Relaxed structures from a DFT study of an adlayer of atomic C on Mo/Si-terminated tetragonal MoSi2(110)

They can include metastable forms and reference structures, such as a clean host or a free molecule. Learned potentials proposed many of the starting structures, and made any amorphous part.

A slab (C6Mo28Si56), relaxed in rev-vdW-DF2 with the first 42 atoms held:
90
Lattice="12.0174 0 0 -6.0044 10.4182 0 0 0 22.5" pbc="T T F"
Si 10.746 0.245 6
Mo 8.155 0.744 6
Si 5.564 1.243 6
Si 3.021 1.733 6
Mo 0.43 2.232 6
Si 9.857 2.732 6
Si 7.314 3.222 6
Mo 4.723 3.721 6
Si 2.132 4.22 6
Si -0.411 4.71 6
Mo -3.002 5.209 6
Si 6.424 5.708 6
Si 3.881 6.198 6
Mo 1.29 6.697 6
Si -1.301 7.197 6
Si -3.844 7.686 6
Mo 5.583 8.186 6
Si 2.992 8.685 6
Si 0.449 9.175 6
Mo -2.142 9.674 6
Si -4.733 10.173 6
Mo 0 0 8.274
Si 9.426 0.499 8.274
Si 6.884 0.989 8.274
Mo 4.293 1.488 8.274
Si 1.702 1.988 8.274
Si -0.841 2.477 8.274
Mo 8.585 2.977 8.274
Si 5.994 3.476 8.274
Si 3.451 3.966 8.274
Mo 0.86 4.465 8.274
Si -1.731 4.964 8.274
Si 7.744 5.454 8.274
Mo 5.153 5.953 8.274
Si 2.562 6.452 8.274
Si 0.019 6.942 8.274
Mo -2.572 7.441 8.274
Si 6.854 7.941 8.274
Si 4.312 8.431 8.274
Mo 1.721 8.93 8.274
Si -0.871 9.429 8.274
Si -3.413 9.919 8.274
Mo 8.174 0.761 10.529
Si 5.586 1.227 10.533
Si 3.01 1.72 10.547
Mo 0.435 2.233 10.527
Mo 4.714 3.696 10.53
Mo -2.993 5.234 10.53
Mo 1.287 6.697 10.527
Si -1.289 7.21 10.547
Si -3.864 7.702 10.533
Mo 5.565 8.169 10.528
Mo -2.141 9.674 10.509
Si 10.741 0.242 10.559
Si 9.877 2.754 10.561
Si 7.318 3.235 10.557
Si 2.137 4.21 10.558
Si -0.415 4.72 10.558
Si 6.42 5.695 10.557
Si 3.862 6.176 10.561
Si 2.998 8.688 10.56
Si 0.449 9.187 10.562
Si -4.731 10.161 10.562
Mo 4.408 1.407 12.72
Mo 0.861 4.465 12.749
Mo -2.686 7.524 12.72
Mo 1.724 8.953 12.734
Mo 6.007 10.395 12.736
Si 9.451 0.724 12.836
Si 7.042 1.184 12.832
Si -0.758 2.321 12.826
Mo 8.63 3.052 12.751
Si 5.919 3.309 12.821
Si 3.43 3.642 12.844
Si -1.708 5.288 12.842
Si 7.82 5.621 12.82
Mo 5.109 5.878 12.75
Si 2.477 6.609 12.83
Si 6.697 7.746 12.831
Si 4.284 8.204 12.835
Si -0.923 9.204 12.808
Si -3.358 10.144 12.81
Si 1.669 1.953 12.865
Si 0.052 6.978 12.865
C 5.988 0.032 13.688
C -1.254 3.799 13.687
C 2.978 5.132 13.688
C -4.267 8.897 13.686
C 3.89 9.679 13.749
C 6.872 4.464 13.766

A slab (C6Mo28Si56), relaxed in rev-vdW-DF2 with the first 42 atoms held:
90
Lattice="12.0174 0 0 -6.0044 10.4182 0 0 0 22.5" pbc="T T F"
Si 10.746 0.245 6
Mo 8.155 0.744 6
Si 5.564 1.243 6
Si 3.021 1.733 6
Mo 0.43 2.232 6
Si 9.857 2.732 6
Si 7.314 3.222 6
Mo 4.723 3.721 6
Si 2.132 4.22 6
Si -0.411 4.71 6
Mo -3.002 5.209 6
Si 6.424 5.708 6
Si 3.881 6.198 6
Mo 1.29 6.697 6
Si -1.301 7.197 6
Si -3.844 7.686 6
Mo 5.583 8.186 6
Si 2.992 8.685 6
Si 0.449 9.175 6
Mo -2.142 9.674 6
Si -4.733 10.173 6
Mo 0 0 8.274
Si 9.426 0.499 8.274
Si 6.884 0.989 8.274
Mo 4.293 1.488 8.274
Si 1.702 1.988 8.274
Si -0.841 2.477 8.274
Mo 8.585 2.977 8.274
Si 5.994 3.476 8.274
Si 3.451 3.966 8.274
Mo 0.86 4.465 8.274
Si -1.731 4.964 8.274
Si 7.744 5.454 8.274
Mo 5.153 5.953 8.274
Si 2.562 6.452 8.274
Si 0.019 6.942 8.274
Mo -2.572 7.441 8.274
Si 6.854 7.941 8.274
Si 4.312 8.431 8.274
Mo 1.721 8.93 8.274
Si -0.871 9.429 8.274
Si -3.413 9.919 8.274
Mo 8.173 0.76 10.527
Si 5.585 1.228 10.533
Si 3.01 1.72 10.546
Mo 0.435 2.233 10.527
Mo 4.714 3.696 10.531
Mo -2.994 5.234 10.53
Mo 1.286 6.696 10.527
Si -1.29 7.209 10.547
Si -3.865 7.703 10.533
Mo 5.563 8.17 10.53
Mo -2.142 9.674 10.509
Si 10.74 0.242 10.562
Si 9.878 2.753 10.562
Si 7.319 3.235 10.556
Si 2.137 4.21 10.557
Si -0.416 4.72 10.559
Si 6.421 5.696 10.558
Si 3.863 6.176 10.561
Si 2.996 8.687 10.557
Si 0.446 9.187 10.561
Si -4.734 10.162 10.562
Mo 4.409 1.406 12.72
Mo 8.63 3.053 12.749
Mo 0.862 4.468 12.748
Mo -2.685 7.524 12.719
Mo 1.731 8.953 12.74
Mo 6.019 10.397 12.731
Si 9.466 0.73 12.832
Si 7.044 1.188 12.827
Si -0.748 2.322 12.837
Si 5.92 3.31 12.82
Si 3.43 3.643 12.843
Si -1.709 5.289 12.848
Si 7.82 5.622 12.822
Mo 5.109 5.881 12.752
Si 2.489 6.611 12.818
Si 6.699 7.749 12.833
Si 4.294 8.213 12.841
Si -0.928 9.205 12.81
Si -3.36 10.144 12.807
Si 1.674 1.953 12.866
Si 0.056 6.977 12.863
C 5.996 0.031 13.681
C -1.249 3.801 13.691
C 2.981 5.135 13.686
C -4.261 8.896 13.692
C 6.869 4.465 13.767
C 3.771 9.656 13.75

A slab (C6Mo28Si56), relaxed in rev-vdW-DF2 with the first 42 atoms held:
90
Lattice="12.0174 0 0 -6.0044 10.4182 0 0 0 22.5" pbc="T T F"
Si 10.746 0.245 6
Mo 8.155 0.744 6
Si 5.564 1.243 6
Si 3.021 1.733 6
Mo 0.43 2.232 6
Si 9.857 2.732 6
Si 7.314 3.222 6
Mo 4.723 3.721 6
Si 2.132 4.22 6
Si -0.411 4.71 6
Mo -3.002 5.209 6
Si 6.424 5.708 6
Si 3.881 6.198 6
Mo 1.29 6.697 6
Si -1.301 7.197 6
Si -3.844 7.686 6
Mo 5.583 8.186 6
Si 2.992 8.685 6
Si 0.449 9.175 6
Mo -2.142 9.674 6
Si -4.733 10.173 6
Mo 0 0 8.274
Si 9.426 0.499 8.274
Si 6.884 0.989 8.274
Mo 4.293 1.488 8.274
Si 1.702 1.988 8.274
Si -0.841 2.477 8.274
Mo 8.585 2.977 8.274
Si 5.994 3.476 8.274
Si 3.451 3.966 8.274
Mo 0.86 4.465 8.274
Si -1.731 4.964 8.274
Si 7.744 5.454 8.274
Mo 5.153 5.953 8.274
Si 2.562 6.452 8.274
Si 0.019 6.942 8.274
Mo -2.572 7.441 8.274
Si 6.854 7.941 8.274
Si 4.312 8.431 8.274
Mo 1.721 8.93 8.274
Si -0.871 9.429 8.274
Si -3.413 9.919 8.274
Mo 8.165 0.746 10.525
Si 5.585 1.26 10.535
Si 3.014 1.734 10.545
Mo 0.432 2.222 10.528
Mo 4.724 3.721 10.509
Mo -3.002 5.219 10.527
Si 6.433 5.707 10.544
Si 3.862 6.181 10.535
Mo 1.281 6.696 10.526
Mo 5.58 8.172 10.527
Si 2.998 8.683 10.55
Si 0.445 9.178 10.55
Mo -2.138 9.688 10.528
Si 10.743 0.234 10.57
Si 9.867 2.738 10.565
Si 7.315 3.225 10.559
Si 2.133 4.217 10.559
Si -0.419 4.703 10.565
Si -1.296 7.208 10.57
Si -3.853 7.699 10.563
Si -4.721 10.16 10.562
Mo 4.409 1.504 12.714
Mo 8.594 3.021 12.746
Mo 0.857 4.419 12.746
Mo 5.041 5.937 12.714
Mo -2.613 7.49 12.74
Mo -5.96 10.369 12.74
Si 9.435 0.704 12.84
Si 6.947 0.83 12.826
Si -0.736 2.271 12.837
Si 3.406 3.7 12.8
Si 6.043 3.739 12.803
Si -1.831 5.169 12.836
Si 2.502 6.61 12.827
Si 0.014 6.736 12.84
Si 6.758 7.7 12.846
Si 4.31 8.242 12.818
Mo 1.723 8.93 12.755
Si -0.865 9.616 12.819
Si -3.312 10.16 12.847
Si 1.699 1.942 12.862
Si 7.75 5.498 12.859
C 6.386 2.263 13.707
C -1.286 3.719 13.698
C 3.064 5.176 13.706
C -4.285 8.929 13.696
C -0.314 8.218 13.752
C 3.761 9.64 13.752

A slab (C7Mo28Si56), relaxed in rev-vdW-DF2 with the first 42 atoms held:
91
Lattice="12.0174 0 0 -6.0044 10.4182 0 0 0 22.5" pbc="T T F"
Si 10.746 0.245 6
Mo 8.155 0.744 6
Si 5.564 1.243 6
Si 3.021 1.733 6
Mo 0.43 2.232 6
Si 9.857 2.732 6
Si 7.314 3.222 6
Mo 4.723 3.721 6
Si 2.132 4.22 6
Si -0.411 4.71 6
Mo -3.002 5.209 6
Si 6.424 5.708 6
Si 3.881 6.198 6
Mo 1.29 6.697 6
Si -1.301 7.197 6
Si -3.844 7.686 6
Mo 5.583 8.186 6
Si 2.992 8.685 6
Si 0.449 9.175 6
Mo -2.142 9.674 6
Si -4.733 10.173 6
Mo 0 0 8.274
Si 9.426 0.499 8.274
Si 6.884 0.989 8.274
Mo 4.293 1.488 8.274
Si 1.702 1.988 8.274
Si -0.841 2.477 8.274
Mo 8.585 2.977 8.274
Si 5.994 3.476 8.274
Si 3.451 3.966 8.274
Mo 0.86 4.465 8.274
Si -1.731 4.964 8.274
Si 7.744 5.454 8.274
Mo 5.153 5.953 8.274
Si 2.562 6.452 8.274
Si 0.019 6.942 8.274
Mo -2.572 7.441 8.274
Si 6.854 7.941 8.274
Si 4.312 8.431 8.274
Mo 1.721 8.93 8.274
Si -0.871 9.429 8.274
Si -3.413 9.919 8.274
Si 10.747 0.245 10.549
Mo 8.168 0.756 10.514
Si 5.581 1.224 10.531
Mo 0.436 2.228 10.54
Si 7.293 3.235 10.514
Mo 4.709 3.692 10.515
Si 2.141 4.203 10.548
Mo 8.993 5.225 10.48
Si 6.43 5.693 10.537
Si 3.869 6.176 10.54
Si -3.861 7.695 10.531
Mo 5.566 8.181 10.524
Si 3.004 8.69 10.549
Mo -2.145 9.663 10.521
Si 3.013 1.716 10.552
Si 9.879 2.776 10.562
Si -0.415 4.71 10.62
Mo 1.294 6.695 10.552
Si -1.311 7.154 10.591
Si 0.438 9.185 10.57
Si -4.73 10.165 10.566
Mo 12.007 0.011 12.749
Si 9.493 0.737 12.749
Mo 4.413 1.409 12.723
Mo 8.607 3.025 12.719
Mo 5.132 5.871 12.724
Mo -2.687 7.523 12.748
Mo 1.752 8.987 12.735
Si 7.039 1.183 12.822
Si 5.941 3.314 12.79
Si 3.464 3.634 12.834
Mo 0.931 4.462 12.832
Si 7.898 5.595 12.774
Si 2.555 6.635 12.803
Si 0.042 7.148 12.805
Si 6.737 7.724 12.804
Si 4.33 8.228 12.838
Si -3.364 10.147 12.811
Si 1.664 1.97 12.864
Si -0.801 2.431 12.881
Si -0.98 9.278 12.881
C 3.097 5.168 13.647
C 6.049 0.034 13.724
C -1.785 3.747 13.703
C 6.819 4.545 13.722
C -4.329 8.94 13.685
C 3.86 9.706 13.72
Si -1.591 5.534 13.917
C 0.196 5.841 14.073

A slab (C7Mo28Si56), relaxed in rev-vdW-DF2 with the first 42 atoms held:
91
Lattice="12.0174 0 0 -6.0044 10.4182 0 0 0 22.5" pbc="T T F"
Si 10.746 0.245 6
Mo 8.155 0.744 6
Si 5.564 1.243 6
Si 3.021 1.733 6
Mo 0.43 2.232 6
Si 9.857 2.732 6
Si 7.314 3.222 6
Mo 4.723 3.721 6
Si 2.132 4.22 6
Si -0.411 4.71 6
Mo -3.002 5.209 6
Si 6.424 5.708 6
Si 3.881 6.198 6
Mo 1.29 6.697 6
Si -1.301 7.197 6
Si -3.844 7.686 6
Mo 5.583 8.186 6
Si 2.992 8.685 6
Si 0.449 9.175 6
Mo -2.142 9.674 6
Si -4.733 10.173 6
Mo 0 0 8.274
Si 9.426 0.499 8.274
Si 6.884 0.989 8.274
Mo 4.293 1.488 8.274
Si 1.702 1.988 8.274
Si -0.841 2.477 8.274
Mo 8.585 2.977 8.274
Si 5.994 3.476 8.274
Si 3.451 3.966 8.274
Mo 0.86 4.465 8.274
Si -1.731 4.964 8.274
Si 7.744 5.454 8.274
Mo 5.153 5.953 8.274
Si 2.562 6.452 8.274
Si 0.019 6.942 8.274
Mo -2.572 7.441 8.274
Si 6.854 7.941 8.274
Si 4.312 8.431 8.274
Mo 1.721 8.93 8.274
Si -0.871 9.429 8.274
Si -3.413 9.919 8.274
Mo 8.159 0.748 10.527
Si 5.584 1.221 10.527
Si 3.036 1.733 10.506
Mo 0.459 2.227 10.526
Si 7.297 3.241 10.532
Mo 4.718 3.698 10.502
Si 2.177 4.211 10.5
Mo 8.984 5.226 10.48
Si 6.424 5.71 10.528
Si 3.866 6.184 10.536
Mo 1.288 6.678 10.527
Mo -2.151 9.671 10.525
Si -4.717 10.187 10.549
Si 10.734 0.267 10.584
Si 9.877 2.776 10.642
Si -0.443 4.708 10.575
Si -1.316 7.142 10.624
Si -3.861 7.703 10.552
Mo 5.558 8.213 10.559
Si 2.996 8.676 10.57
Si 0.425 9.163 10.557
Mo 4.411 1.406 12.719
Mo 0.886 4.402 12.709
Mo 5.205 5.87 12.711
Mo 1.733 8.918 12.738
Mo 0.078 0.165 12.805
Si 9.499 0.685 12.754
Si 7.021 1.179 12.804
Si 2.027 1.944 12.756
C 0.266 2.405 12.776
Mo 8.552 3.035 12.81
Si 5.884 3.314 12.783
Si 7.891 5.595 12.761
Si 2.592 6.398 12.76
Mo -2.661 7.495 12.755
Si 6.766 7.749 12.806
Si -3.293 10.019 12.844
Si 3.471 3.944 12.868
Si 0.048 7.057 12.856
Si 4.279 8.141 12.94
Si -0.95 9.224 12.893
C 6.022 0.038 13.713
C 6.753 4.575 13.672
C -4.611 9.146 13.729
C 3.548 9.573 13.73
Si -1.196 2.322 13.869
C 0.034 5.609 13.982
Si -1.791 5.458 14.092
C 9.75 3.703 14.324

A slab (C7Mo28Si56), relaxed in rev-vdW-DF2 with the first 42 atoms held:
91
Lattice="12.0174 0 0 -6.0044 10.4182 0 0 0 22.5" pbc="T T F"
Si 10.746 0.245 6
Mo 8.155 0.744 6
Si 5.564 1.243 6
Si 3.021 1.733 6
Mo 0.43 2.232 6
Si 9.857 2.732 6
Si 7.314 3.222 6
Mo 4.723 3.721 6
Si 2.132 4.22 6
Si -0.411 4.71 6
Mo -3.002 5.209 6
Si 6.424 5.708 6
Si 3.881 6.198 6
Mo 1.29 6.697 6
Si -1.301 7.197 6
Si -3.844 7.686 6
Mo 5.583 8.186 6
Si 2.992 8.685 6
Si 0.449 9.175 6
Mo -2.142 9.674 6
Si -4.733 10.173 6
Mo 0 0 8.274
Si 9.426 0.499 8.274
Si 6.884 0.989 8.274
Mo 4.293 1.488 8.274
Si 1.702 1.988 8.274
Si -0.841 2.477 8.274
Mo 8.585 2.977 8.274
Si 5.994 3.476 8.274
Si 3.451 3.966 8.274
Mo 0.86 4.465 8.274
Si -1.731 4.964 8.274
Si 7.744 5.454 8.274
Mo 5.153 5.953 8.274
Si 2.562 6.452 8.274
Si 0.019 6.942 8.274
Mo -2.572 7.441 8.274
Si 6.854 7.941 8.274
Si 4.312 8.431 8.274
Mo 1.721 8.93 8.274
Si -0.871 9.429 8.274
Si -3.413 9.919 8.274
Si 10.723 0.242 10.502
Mo 8.16 0.758 10.534
Si 5.576 1.229 10.54
Si 3.009 1.708 10.538
Mo 4.715 3.693 10.535
Mo -2.991 5.225 10.525
Mo 1.287 6.696 10.523
Si -1.282 7.204 10.532
Si -3.864 7.693 10.53
Mo 5.575 8.178 10.546
Mo -2.146 9.675 10.52
Mo 0.422 2.213 10.555
Si 9.871 2.751 10.55
Si 7.314 3.232 10.553
Si 2.134 4.207 10.556
Si -0.412 4.718 10.556
Si 6.426 5.688 10.557
Si 3.87 6.176 10.559
Si 2.998 8.679 10.557
Si 0.444 9.185 10.558
Si -4.747 10.162 10.605
Mo 4.392 1.424 12.738
Mo 0.886 4.481 12.733
Mo 5.144 5.885 12.742
Mo -2.661 7.502 12.713
Mo 1.742 8.939 12.735
Si 9.437 0.713 12.78
Si -0.751 2.37 12.832
Mo 8.637 3.036 12.75
Si 5.952 3.314 12.825
Si 3.522 3.742 12.846
Si -1.682 5.273 12.83
Si 7.814 5.625 12.794
Si 2.5 6.603 12.79
Si 4.287 8.185 12.847
Si -0.893 9.193 12.798
Si -3.325 10.088 12.833
Mo 5.905 10.407 12.827
Si 7.03 1.181 12.851
Si 1.838 2.078 12.893
Si 0.07 6.968 12.872
Si 6.714 7.764 12.887
C 5.947 0.055 13.699
C -1.382 3.78 13.726
C 2.922 5.157 13.731
C -4.089 8.768 13.746
C 3.74 9.645 13.72
C 6.921 4.455 13.78
C 0.644 1.256 14.025

A slab (C10Mo28Si56), relaxed in rev-vdW-DF2 with the first 42 atoms held:
94
Lattice="12.0174 0 0 -6.0044 10.4182 0 0 0 22.5" pbc="T T F"
Si 10.746 0.245 6
Mo 8.155 0.744 6
Si 5.564 1.243 6
Si 3.021 1.733 6
Mo 0.43 2.232 6
Si 9.857 2.732 6
Si 7.314 3.222 6
Mo 4.723 3.721 6
Si 2.132 4.22 6
Si -0.411 4.71 6
Mo -3.002 5.209 6
Si 6.424 5.708 6
Si 3.881 6.198 6
Mo 1.29 6.697 6
Si -1.301 7.197 6
Si -3.844 7.686 6
Mo 5.583 8.186 6
Si 2.992 8.685 6
Si 0.449 9.175 6
Mo -2.142 9.674 6
Si -4.733 10.173 6
Mo 0 0 8.274
Si 9.426 0.499 8.274
Si 6.884 0.989 8.274
Mo 4.293 1.488 8.274
Si 1.702 1.988 8.274
Si -0.841 2.477 8.274
Mo 8.585 2.977 8.274
Si 5.994 3.476 8.274
Si 3.451 3.966 8.274
Mo 0.86 4.465 8.274
Si -1.731 4.964 8.274
Si 7.744 5.454 8.274
Mo 5.153 5.953 8.274
Si 2.562 6.452 8.274
Si 0.019 6.942 8.274
Mo -2.572 7.441 8.274
Si 6.854 7.941 8.274
Si 4.312 8.431 8.274
Mo 1.721 8.93 8.274
Si -0.871 9.429 8.274
Si -3.413 9.919 8.274
Mo 8.113 0.743 10.489
Si 3.008 1.734 10.49
Mo 0.447 2.266 10.49
Si 9.909 2.711 10.466
Mo 4.708 3.715 10.496
Si 2.164 4.247 10.525
Si -0.391 4.771 10.543
Si 3.872 6.183 10.514
Mo 1.333 6.709 10.509
Si -3.888 7.679 10.502
Mo 5.572 8.201 10.537
Si 3.01 8.742 10.513
Mo -2.172 9.64 10.525
Si -4.749 10.21 10.546
Si 10.72 0.267 10.595
Si 5.568 1.224 10.627
Si 7.28 3.171 10.571
Mo 9.012 5.195 10.577
Si 6.412 5.672 10.551
Si -1.27 7.211 10.581
Si 0.419 9.152 10.632
Si -1.649 4.852 12.733
Si 7.646 5.188 12.732
Si 4.137 8.193 12.735
Si -3.452 9.718 12.718
Mo 0.093 0.187 12.786
Mo 4.234 1.335 12.779
Si 1.802 2.287 12.751
Si -0.682 2.648 12.839
Mo 8.815 2.808 12.752
Si 3.621 3.916 12.817
Mo 0.919 4.536 12.779
Mo 5.171 5.915 12.764
Si 2.578 6.427 12.838
Mo -2.799 7.345 12.844
Mo 1.678 8.912 12.818
Si 6.972 0.866 12.868
Si 6.547 8.217 13.027
Si -1 9.306 13.113
C 10.181 1.391 13.46
C 2.044 0.761 13.638
C 7.354 6.738 13.61
C -1.438 6.29 13.83
C 5.747 1.615 14.037
C 7.717 3.823 13.977
C 5.15 9.163 14.007
Si 3.608 10.179 14.024
C 4.746 4.578 14.165
C 1.539 5.721 14.216
C 0.358 8.629 14.216
Si 6.032 3.358 14.392
Si 0.164 6.853 14.439

A slab (C10Mo28Si56), relaxed in rev-vdW-DF2 with the first 42 atoms held:
94
Lattice="12.0174 0 0 -6.0044 10.4182 0 0 0 22.5" pbc="T T F"
Si 10.746 0.245 6
Mo 8.155 0.744 6
Si 5.564 1.243 6
Si 3.021 1.733 6
Mo 0.43 2.232 6
Si 9.857 2.732 6
Si 7.314 3.222 6
Mo 4.723 3.721 6
Si 2.132 4.22 6
Si -0.411 4.71 6
Mo -3.002 5.209 6
Si 6.424 5.708 6
Si 3.881 6.198 6
Mo 1.29 6.697 6
Si -1.301 7.197 6
Si -3.844 7.686 6
Mo 5.583 8.186 6
Si 2.992 8.685 6
Si 0.449 9.175 6
Mo -2.142 9.674 6
Si -4.733 10.173 6
Mo 0 0 8.274
Si 9.426 0.499 8.274
Si 6.884 0.989 8.274
Mo 4.293 1.488 8.274
Si 1.702 1.988 8.274
Si -0.841 2.477 8.274
Mo 8.585 2.977 8.274
Si 5.994 3.476 8.274
Si 3.451 3.966 8.274
Mo 0.86 4.465 8.274
Si -1.731 4.964 8.274
Si 7.744 5.454 8.274
Mo 5.153 5.953 8.274
Si 2.562 6.452 8.274
Si 0.019 6.942 8.274
Mo -2.572 7.441 8.274
Si 6.854 7.941 8.274
Si 4.312 8.431 8.274
Mo 1.721 8.93 8.274
Si -0.871 9.429 8.274
Si -3.413 9.919 8.274
Si 7.272 3.179 10.438
Mo 8.153 0.789 10.509
Si 3.005 1.735 10.544
Mo 4.679 3.736 10.491
Si -0.412 4.815 10.478
Mo 8.986 5.19 10.488
Si 6.402 5.682 10.505
Mo 1.324 6.719 10.505
Si -3.863 7.646 10.534
Mo 5.587 8.178 10.529
Mo -2.121 9.64 10.525
Si -4.703 10.167 10.518
Si 5.549 1.263 10.569
Mo 0.397 2.263 10.593
Si 9.887 2.676 10.557
Si 2.124 4.251 10.57
Si 3.858 6.197 10.581
Si -1.258 7.213 10.592
Si 3.025 8.739 10.583
Si 0.447 9.18 10.604
Si 10.758 0.243 10.667
C -0.98 2.886 12.388
Si -1.863 4.603 12.595
Si 7.588 4.774 12.604
Si 6.785 1.082 12.705
Si -3.327 9.556 12.733
Mo 4.182 1.406 12.758
Si 1.699 2.132 12.84
Si 3.42 3.871 12.785
Mo 0.723 4.377 12.765
Mo 5.218 5.914 12.811
Mo -2.75 7.169 12.815
Si 6.827 7.987 12.759
Mo 1.705 9.073 12.793
Mo -5.765 10.363 12.819
Si 2.469 6.605 12.892
Si 4.231 8.245 12.854
Mo 8.906 2.485 13.042
Si -0.84 9.51 13.067
C 7.069 3.117 13.446
C 7.397 6.396 13.456
C 2.304 0.635 13.626
C -1.453 5.897 13.763
Si -0.631 2.033 14.006
C 0.275 8.402 14.013
C 4.945 9.442 14.017
C 4.44 4.711 14.106
C 1.5 5.632 14.093
Si 5.383 3.102 14.178
Si 3.371 10.342 14.288
Si 0.042 6.652 14.356
C 9.631 1.698 14.637

A slab (C11Mo28Si56), relaxed in rev-vdW-DF2 with the first 42 atoms held:
95
Lattice="12.0174 0 0 -6.0044 10.4182 0 0 0 22.5" pbc="T T F"
Si 10.746 0.245 6
Mo 8.155 0.744 6
Si 5.564 1.243 6
Si 3.021 1.733 6
Mo 0.43 2.232 6
Si 9.857 2.732 6
Si 7.314 3.222 6
Mo 4.723 3.721 6
Si 2.132 4.22 6
Si -0.411 4.71 6
Mo -3.002 5.209 6
Si 6.424 5.708 6
Si 3.881 6.198 6
Mo 1.29 6.697 6
Si -1.301 7.197 6
Si -3.844 7.686 6
Mo 5.583 8.186 6
Si 2.992 8.685 6
Si 0.449 9.175 6
Mo -2.142 9.674 6
Si -4.733 10.173 6
Mo 0 0 8.274
Si 9.426 0.499 8.274
Si 6.884 0.989 8.274
Mo 4.293 1.488 8.274
Si 1.702 1.988 8.274
Si -0.841 2.477 8.274
Mo 8.585 2.977 8.274
Si 5.994 3.476 8.274
Si 3.451 3.966 8.274
Mo 0.86 4.465 8.274
Si -1.731 4.964 8.274
Si 7.744 5.454 8.274
Mo 5.153 5.953 8.274
Si 2.562 6.452 8.274
Si 0.019 6.942 8.274
Mo -2.572 7.441 8.274
Si 6.854 7.941 8.274
Si 4.312 8.431 8.274
Mo 1.721 8.93 8.274
Si -0.871 9.429 8.274
Si -3.413 9.919 8.274
Si -1.327 7.028 10.414
Si 0.492 9.38 10.383
Si 10.743 0.242 10.548
Mo 8.176 0.743 10.499
Si 5.603 1.298 10.523
Si 2.937 1.704 10.52
Mo 0.415 2.226 10.55
Si 9.892 2.744 10.529
Mo -2.958 5.188 10.464
Si 3.846 6.187 10.546
Mo 1.251 6.718 10.504
Si 3.02 8.686 10.531
Mo -2.091 9.704 10.499
Si 7.31 3.258 10.621
Mo 4.725 3.696 10.586
Si 2.111 4.237 10.589
Si -0.399 4.704 10.581
Si 6.478 5.681 10.614
Mo 5.591 8.13 10.574
Si -4.723 10.133 10.6
Si -3.801 7.661 10.669
C -0.303 8.178 11.528
Mo 4.333 1.464 12.637
Mo 1.683 8.897 12.699
Si 9.473 0.731 12.792
Si 6.959 0.934 12.783
Mo 8.574 2.968 12.769
C 5.189 3.529 12.839
Si 3.306 3.692 12.839
Mo 0.832 4.428 12.805
Si -1.769 4.86 12.751
Mo 4.955 5.723 12.776
Mo -2.027 7.818 12.761
Si 7.047 7.949 12.846
C -2.047 9.877 12.751
Mo 5.931 10.316 12.778
Si 1.626 2.017 12.879
Si -0.864 2.518 12.904
Si 2.331 6.596 12.857
Si 4.307 8.138 12.851
C 6.722 6.3 13.552
C 3.666 9.606 13.638
C 2.935 5.184 13.73
Si -3.574 9.597 13.935
C 1.343 0.625 14.004
Si -0.466 9.786 13.952
Si 6.335 2.821 14.14
C -2.199 6.124 14.129
C 0.093 8.068 14.095
Si 8.133 5.384 14.271
Si -0.346 6.294 14.271
C 5.65 1.137 14.362
C 7.848 3.658 14.59

A slab (C11Mo28Si56), relaxed in rev-vdW-DF2 with the first 42 atoms held:
95
Lattice="12.0174 0 0 -6.0044 10.4182 0 0 0 22.5" pbc="T T F"
Si 10.746 0.245 6
Mo 8.155 0.744 6
Si 5.564 1.243 6
Si 3.021 1.733 6
Mo 0.43 2.232 6
Si 9.857 2.732 6
Si 7.314 3.222 6
Mo 4.723 3.721 6
Si 2.132 4.22 6
Si -0.411 4.71 6
Mo -3.002 5.209 6
Si 6.424 5.708 6
Si 3.881 6.198 6
Mo 1.29 6.697 6
Si -1.301 7.197 6
Si -3.844 7.686 6
Mo 5.583 8.186 6
Si 2.992 8.685 6
Si 0.449 9.175 6
Mo -2.142 9.674 6
Si -4.733 10.173 6
Mo 0 0 8.274
Si 9.426 0.499 8.274
Si 6.884 0.989 8.274
Mo 4.293 1.488 8.274
Si 1.702 1.988 8.274
Si -0.841 2.477 8.274
Mo 8.585 2.977 8.274
Si 5.994 3.476 8.274
Si 3.451 3.966 8.274
Mo 0.86 4.465 8.274
Si -1.731 4.964 8.274
Si 7.744 5.454 8.274
Mo 5.153 5.953 8.274
Si 2.562 6.452 8.274
Si 0.019 6.942 8.274
Mo -2.572 7.441 8.274
Si 6.854 7.941 8.274
Si 4.312 8.431 8.274
Mo 1.721 8.93 8.274
Si -0.871 9.429 8.274
Si -3.413 9.919 8.274
Mo 9.036 5.164 10.439
Si 0.468 9.355 10.427
Mo 8.142 0.733 10.485
Si 2.967 1.728 10.495
Mo 0.444 2.284 10.501
Si 9.898 2.72 10.524
Si 2.134 4.24 10.516
Si -0.408 4.727 10.534
Si 3.896 6.185 10.491
Mo 1.33 6.688 10.465
Si -1.382 7.049 10.495
Si 3.035 8.744 10.526
Si 10.733 0.28 10.569
Si 5.582 1.274 10.636
Mo 4.697 3.675 10.573
Si 6.473 5.665 10.611
Si -3.867 7.633 10.613
Mo 5.582 8.197 10.598
Mo -2.156 9.652 10.645
Si -4.746 10.19 10.605
Si 7.307 3.225 10.654
C -0.024 7.904 11.523
Mo 5.146 5.791 12.709
Si 2.566 6.361 12.744
Si 4.104 8.161 12.72
Mo 1.606 8.785 12.738
Mo -0.025 0.221 12.783
Si 7.202 0.886 12.848
Mo 4.163 1.494 12.751
Si 1.634 2.32 12.782
Mo 8.714 2.909 12.78
Si 3.282 4.021 12.772
Mo 0.804 4.612 12.751
Si -1.801 5.031 12.775
Si -0.812 2.735 12.86
C 5.065 3.574 12.858
Si -3.585 9.57 12.898
C -1.741 9.727 12.933
Mo -1.383 7.7 13.12
Si 6.498 8.137 13.314
C 10.141 1.376 13.426
C 1.967 0.781 13.582
Si 6.385 2.952 13.985
C -2.452 6.318 13.975
C 6.482 6.491 14.049
C 5.067 9.173 13.998
Si -0.317 9.922 14.15
Si 3.54 10.174 14.06
C 5.762 1.281 14.27
Si 7.971 5.561 14.344
Si 0.681 6.544 14.403
C 7.864 3.793 14.453
C 0.194 8.261 14.533
